Relaxed structures from a DFT study of the reaction O-H* + AlCl3 → O-AlCl2* + HCl (first ligand exchange) on hydroxylated α-Al2O3(0001), with 15.3 bridging OH per nm²

They can include metastable forms and reference structures, such as a clean host or a free molecule. Learned potentials proposed many of the starting structures, and made any amorphous part.

A slab (Al50Cl2H20O84), relaxed in r2SCAN+rVV10 with the first 35 atoms held:
156
Lattice="12.5758 0 0 -6.2879 10.891 0 0 0 22.5" pbc="T T F"
Al 0.001 0 6
Al 8.085 1.556 6
Al 3.594 3.112 6
Al -0.897 4.668 6
Al 7.187 6.224 6
Al 2.696 7.78 6
Al -1.796 9.335 6
O 11.002 0.59 6.137
O 1.299 1.069 6.137
O 3.871 1.453 6.137
O 6.511 2.146 6.137
O 9.383 2.625 6.137
O -0.621 3.009 6.137
O 2.019 3.702 6.137
O 4.892 4.181 6.137
O 7.464 4.565 6.137
O -2.472 5.258 6.137
O 0.401 5.737 6.137
O 2.972 6.121 6.137
O 5.612 6.814 6.137
O -4.091 7.293 6.137
O -1.519 7.677 6.137
O 1.121 8.369 6.137
O 3.994 8.848 6.137
O 6.565 9.233 6.137
O -3.37 9.925 6.137
O -0.498 10.404 6.137
O 2.074 10.789 6.137
Al 5.391 1.038 7.002
Al 0.899 2.594 7.002
Al 8.984 4.149 7.002
Al 4.492 5.705 7.002
Al 0.001 7.261 7.002
Al -4.491 8.817 7.002
Al 3.594 10.373 7.002
Al 2.695 0.517 7.282
Al 10.778 2.072 7.282
Al 6.291 3.629 7.279
Al 1.797 5.191 7.279
Al -2.695 6.744 7.28
Al 5.389 8.299 7.281
Al 0.9 9.854 7.283
O 4.271 0.067 8.284
O 6.785 0.559 8.28
O 9.596 0.935 8.28
O -0.218 1.627 8.29
O 2.295 2.118 8.284
O 5.104 2.485 8.277
O 7.87 3.174 8.282
O 10.388 3.663 8.284
O 0.611 4.043 8.285
O 3.375 4.73 8.275
O 5.894 5.223 8.274
O 8.703 5.596 8.275
O -1.109 6.287 8.284
O 1.399 6.782 8.283
O 4.213 7.158 8.27
O 6.972 7.845 8.276
O -3.093 8.34 8.272
O -0.285 8.713 8.275
O 2.477 9.405 8.277
O 4.991 9.898 8.275
O -4.778 10.271 8.28
Al 3.599 3.113 9.136
Al -0.9 4.666 9.145
Al 7.192 6.222 9.146
Al 8.083 1.55 9.159
Al 2.705 7.794 9.165
Al -1.798 9.331 9.152
Al 6.281 10.887 9.158
Al 5.385 1.034 9.616
Al 0.893 2.588 9.611
Al 8.976 4.139 9.613
Al 4.511 5.707 9.597
Al 0.006 7.271 9.609
Al -4.503 8.818 9.608
Al 3.585 10.372 9.62
O 4.7 4.063 10.445
O 2.995 6.361 10.418
O 8.307 7.184 10.447
O -1.526 7.897 10.447
O 8.352 0.125 10.465
O 11.18 0.479 10.472
O 1.101 0.963 10.476
O 3.845 1.677 10.47
O 6.685 2.037 10.47
O 9.198 2.518 10.475
O -0.595 3.231 10.522
O 2.174 3.607 10.484
O 7.463 4.786 10.463
O -2.282 5.136 10.453
O 0.228 5.607 10.483
O 5.807 6.695 10.455
O 1.309 8.254 10.464
O 3.8 8.749 10.463
O 6.552 9.452 10.458
O -3.193 9.809 10.464
O -0.693 10.297 10.47
Al 1.864 5.274 11.29
Al 2.671 0.504 11.381
Al 10.774 2.061 11.413
Al 6.281 3.637 11.395
Al -2.703 6.745 11.365
Al 5.376 8.28 11.405
Al 0.905 9.845 11.397
Al 8.051 1.574 11.736
Al 3.576 3.112 11.696
Al -0.934 4.679 11.713
Al 7.182 6.247 11.714
Al -1.825 9.368 11.729
Al 6.233 10.859 11.736
Al 2.684 7.786 11.786
O 3.152 4.641 12.498
H -0.646 6.972 12.46
O -0.283 8.869 12.543
O 4.037 0.011 12.616
O 6.917 0.443 12.601
O 9.597 1.11 12.577
O 2.363 2.056 12.627
O 5.091 2.662 12.574
O 7.639 3.103 12.627
O -2.049 3.563 12.608
O 6.022 5.141 12.588
O 8.723 5.766 12.558
O -1.285 6.241 12.553
O 1.581 6.623 12.598
O 4.241 7.367 12.589
O 6.791 7.767 12.596
O -2.933 8.22 12.607
H 7.542 8.38 12.62
O 2.258 9.32 12.628
O 5.1 9.752 12.592
O -4.775 10.442 12.554
H 4.801 0.613 12.653
O -0.436 1.497 12.653
H 0.423 1.941 12.651
H 8.386 3.723 12.664
H 4.468 6.432 12.684
H 3.024 9.916 12.676
O 0.479 4.396 12.99
H 0.992 3.585 13.129
H 3.19 4.793 13.45
H 7.241 0.152 13.456
H 9.762 1.305 13.499
H 2.724 1.752 13.466
H 5.279 2.874 13.488
H -1.709 3.326 13.473
H 6.333 4.908 13.465
H 8.878 6.033 13.464
H -2.558 7.954 13.453
H -0.096 8.901 13.483
H 5.324 9.39 13.451
H -4.582 10.542 13.485
Al 0.968 5.865 14.011
Cl -0.283 7.026 15.309
Cl 2.381 4.964 15.4

A slab (Al50Cl2H20O84), relaxed in r2SCAN+rVV10 with the first 35 atoms held:
156
Lattice="12.5758 0 0 -6.2879 10.891 0 0 0 22.5" pbc="T T F"
Al 0.001 0 6
Al 8.085 1.556 6
Al 3.594 3.112 6
Al -0.897 4.668 6
Al 7.187 6.224 6
Al 2.696 7.78 6
Al -1.796 9.335 6
O 11.002 0.59 6.137
O 1.299 1.069 6.137
O 3.871 1.453 6.137
O 6.511 2.146 6.137
O 9.383 2.625 6.137
O -0.621 3.009 6.137
O 2.019 3.702 6.137
O 4.892 4.181 6.137
O 7.464 4.565 6.137
O -2.472 5.258 6.137
O 0.401 5.737 6.137
O 2.972 6.121 6.137
O 5.612 6.814 6.137
O -4.091 7.293 6.137
O -1.519 7.677 6.137
O 1.121 8.369 6.137
O 3.994 8.848 6.137
O 6.565 9.233 6.137
O -3.37 9.925 6.137
O -0.498 10.404 6.137
O 2.074 10.788 6.137
Al 5.39 1.038 7.002
Al 0.899 2.594 7.002
Al 8.984 4.149 7.002
Al 4.492 5.705 7.002
Al 0.001 7.261 7.002
Al -4.49 8.817 7.002
Al 3.594 10.373 7.002
Al 2.696 0.52 7.281
Al 10.781 2.076 7.283
Al 6.288 3.63 7.28
Al 1.796 5.185 7.282
Al -2.692 6.742 7.282
Al 5.39 8.301 7.279
Al 0.897 9.854 7.28
O 4.276 0.062 8.278
O 6.79 0.555 8.271
O 9.599 0.933 8.279
O -0.217 1.623 8.28
O 2.296 2.117 8.276
O 5.105 2.489 8.274
O 7.866 3.181 8.286
O 10.38 3.672 8.28
O 0.614 4.044 8.279
O 3.377 4.736 8.28
O 5.891 5.233 8.28
O 8.695 5.599 8.284
O -1.115 6.287 8.281
O 1.4 6.779 8.275
O 4.209 7.158 8.282
O 6.966 7.846 8.284
O -3.094 8.337 8.278
O -0.284 8.71 8.274
O 2.485 9.401 8.28
O 4.994 9.895 8.282
O -4.774 10.269 8.276
Al 8.087 1.548 9.149
Al 7.186 6.227 9.146
Al 2.69 7.777 9.138
Al 0.005 0.007 9.151
Al 3.591 3.108 9.154
Al -0.895 4.666 9.158
Al -1.79 9.33 9.153
Al 5.377 1.027 9.605
Al 0.898 2.602 9.619
Al 8.98 4.151 9.615
Al 4.478 5.708 9.607
Al -0.002 7.254 9.616
Al -4.482 8.825 9.607
Al 3.594 10.375 9.616
O 6.699 2.018 10.441
O 4.714 4.084 10.447
O 1.309 8.27 10.442
O 8.365 0.12 10.465
O 11.186 0.479 10.473
O 1.113 0.969 10.468
O 3.865 1.679 10.452
O 9.193 2.522 10.468
O -0.625 3.233 10.468
O 2.207 3.597 10.47
O 7.436 4.798 10.485
O -2.295 5.148 10.469
O 0.216 5.626 10.47
O 2.972 6.352 10.47
O 5.779 6.703 10.495
O 8.296 7.186 10.46
O -1.521 7.899 10.461
O 3.821 8.736 10.483
O 6.572 9.466 10.454
O -3.184 9.815 10.466
O -0.681 10.296 10.461
Al 6.273 3.584 11.318
Al 2.702 0.524 11.398
Al 10.779 2.08 11.399
Al 1.809 5.177 11.439
Al -2.686 6.743 11.394
Al 5.421 8.323 11.358
Al 0.903 9.856 11.391
Al -0.02 0.034 11.727
Al 8.062 1.586 11.727
Al 3.563 3.146 11.735
Al -0.915 4.69 11.732
Al 7.18 6.27 11.715
Al 2.652 7.787 11.686
Al -1.814 9.358 11.726
O 5.132 2.686 12.516
O 6.938 0.452 12.596
O 9.596 1.112 12.574
O -0.432 1.543 12.632
O 2.45 1.996 12.607
O 7.633 3.146 12.582
O 10.516 3.565 12.6
H 8.403 3.741 12.605
O 0.612 4.213 12.588
O 3.198 4.668 12.607
O 8.689 5.769 12.572
O -1.329 6.213 12.624
O 1.523 6.686 12.569
H -0.573 6.825 12.644
O 6.77 7.789 12.603
O -2.948 8.226 12.599
H 7.518 8.411 12.643
O -0.27 8.885 12.56
O 2.29 9.303 12.609
O 5.14 9.762 12.605
H 3.02 9.944 12.64
O -4.773 10.436 12.57
O -2.217 10.878 12.62
H 4.82 0.605 12.654
H 0.316 2.164 12.673
O 5.996 5.227 12.743
O 4.224 7.292 12.672
H 6.488 4.751 13.436
H 4.156 7.874 13.446
H 5.548 9.502 13.437
H 7.255 0.21 13.469
H 9.773 1.323 13.49
H 2.805 1.766 13.47
H 5.29 2.872 13.456
H -1.719 3.311 13.46
H 0.802 4.444 13.499
H 8.857 5.994 13.488
H 1.753 6.591 13.506
H -2.596 7.961 13.452
H -0.085 9.08 13.479
H -4.598 10.685 13.477
Al 4.307 5.549 13.595
Cl 5.105 4.125 15.198
Cl 3.201 6.674 15.221

A slab (Al50Cl2H20O84), relaxed in r2SCAN+rVV10 with the first 35 atoms held:
156
Lattice="12.5758 0 0 -6.2879 10.891 0 0 0 22.5" pbc="T T F"
Al 0.001 0 6
Al 8.085 1.556 6
Al 3.594 3.112 6
Al -0.897 4.668 6
Al 7.187 6.224 6
Al 2.696 7.78 6
Al -1.796 9.335 6
O 11.002 0.59 6.137
O 1.299 1.069 6.137
O 3.871 1.453 6.137
O 6.511 2.146 6.137
O 9.383 2.625 6.137
O -0.621 3.009 6.137
O 2.019 3.702 6.137
O 4.892 4.181 6.137
O 7.464 4.565 6.137
O -2.472 5.258 6.137
O 0.401 5.737 6.137
O 2.972 6.121 6.137
O 5.612 6.814 6.137
O -4.091 7.293 6.137
O -1.519 7.677 6.137
O 1.121 8.369 6.137
O 3.994 8.848 6.137
O 6.565 9.233 6.137
O -3.37 9.925 6.137
O -0.498 10.404 6.137
O 2.074 10.788 6.137
Al 5.39 1.038 7.002
Al 0.899 2.594 7.002
Al 8.984 4.149 7.002
Al 4.492 5.705 7.002
Al 0.001 7.261 7.002
Al -4.49 8.817 7.002
Al 3.594 10.373 7.002
Al 2.696 0.517 7.282
Al 10.777 2.073 7.281
Al 6.293 3.63 7.281
Al 1.798 5.19 7.276
Al -2.696 6.745 7.279
Al 5.39 8.297 7.283
Al 0.9 9.855 7.282
O 4.277 0.067 8.283
O 6.793 0.557 8.282
O 9.599 0.932 8.283
O -0.216 1.621 8.284
O 2.297 2.113 8.281
O 5.113 2.488 8.281
O 7.87 3.177 8.282
O 10.382 3.668 8.275
O 0.616 4.043 8.281
O 3.383 4.724 8.276
O 5.893 5.223 8.281
O 8.699 5.601 8.278
O -1.12 6.292 8.267
O 1.401 6.785 8.276
O 4.21 7.155 8.275
O 6.97 7.848 8.282
O -3.095 8.342 8.277
O -0.287 8.715 8.279
O 2.477 9.401 8.28
O 4.992 9.895 8.281
O -4.778 10.269 8.282
Al 3.604 3.103 9.14
Al -0.913 4.669 9.138
Al 8.09 1.555 9.164
Al 7.193 6.226 9.157
Al 2.703 7.788 9.164
Al -1.804 9.337 9.157
Al 6.285 10.887 9.152
Al 5.403 1.028 9.619
Al 0.894 2.582 9.603
Al 8.976 4.152 9.618
Al 4.513 5.7 9.602
Al -0.018 7.284 9.593
Al -4.498 8.818 9.619
Al 3.593 10.367 9.62
O 0.184 5.632 10.411
O 2.979 6.315 10.425
O 8.372 0.106 10.481
O 11.187 0.488 10.482
O 1.113 0.963 10.472
O 3.871 1.671 10.461
O 6.709 2.023 10.471
O 9.202 2.523 10.466
O -0.61 3.236 10.47
O 2.225 3.593 10.459
O 4.706 4.075 10.49
O 7.461 4.792 10.469
O -2.287 5.148 10.46
O 5.801 6.703 10.457
O 8.298 7.19 10.469
O -1.53 7.902 10.456
O 1.302 8.229 10.473
O 3.792 8.737 10.466
O 6.55 9.461 10.476
O -3.189 9.815 10.47
O -0.676 10.291 10.474
Al 1.759 5.21 11.193
Al 2.699 0.509 11.404
Al 10.777 2.106 11.398
Al 6.319 3.62 11.4
Al -2.693 6.738 11.395
Al 5.357 8.291 11.39
Al 0.917 9.833 11.405
Al -0.003 0.021 11.717
Al 8.094 1.558 11.75
Al 3.617 3.091 11.711
Al -0.892 4.7 11.722
Al 7.154 6.259 11.731
Al -1.809 9.351 11.731
Al 2.611 7.685 11.783
O 4.217 7.346 12.52
O 6.974 0.42 12.62
O 9.643 1.216 12.645
O -0.365 1.577 12.59
O 2.441 2.024 12.578
O 5.148 2.626 12.559
O 7.676 3.098 12.614
H 0.828 3.272 12.622
O -2.016 3.594 12.581
O 0.738 4.245 12.551
O 6.017 5.117 12.607
O 8.696 5.78 12.575
O -1.292 6.213 12.604
O 1.586 6.467 12.591
H -0.555 6.847 12.637
O 6.741 7.793 12.614
O -2.939 8.221 12.607
H 7.498 8.401 12.642
O -0.27 8.856 12.563
O 5.081 9.842 12.632
O -4.77 10.431 12.576
O -2.225 10.872 12.626
H 4.809 0.602 12.67
H 8.423 3.718 12.654
O 2.227 9.218 12.667
H 10 0.328 12.751
O 3.265 4.564 12.78
H 4.067 5.132 12.786
H 3.09 9.63 12.781
H 7.323 0.174 13.481
H -0.685 1.513 13.492
H 2.66 1.826 13.491
H 5.317 2.822 13.481
H -1.884 3.411 13.512
H 6.346 4.883 13.479
H 8.859 6.015 13.489
H 4.297 7.263 13.479
H -2.585 7.959 13.46
H -0.069 9.037 13.481
H 5.404 9.475 13.462
H -4.567 10.625 13.49
Al 1.915 5.272 13.862
Cl 3.227 6.412 15.25
Cl 0.966 4.047 15.398
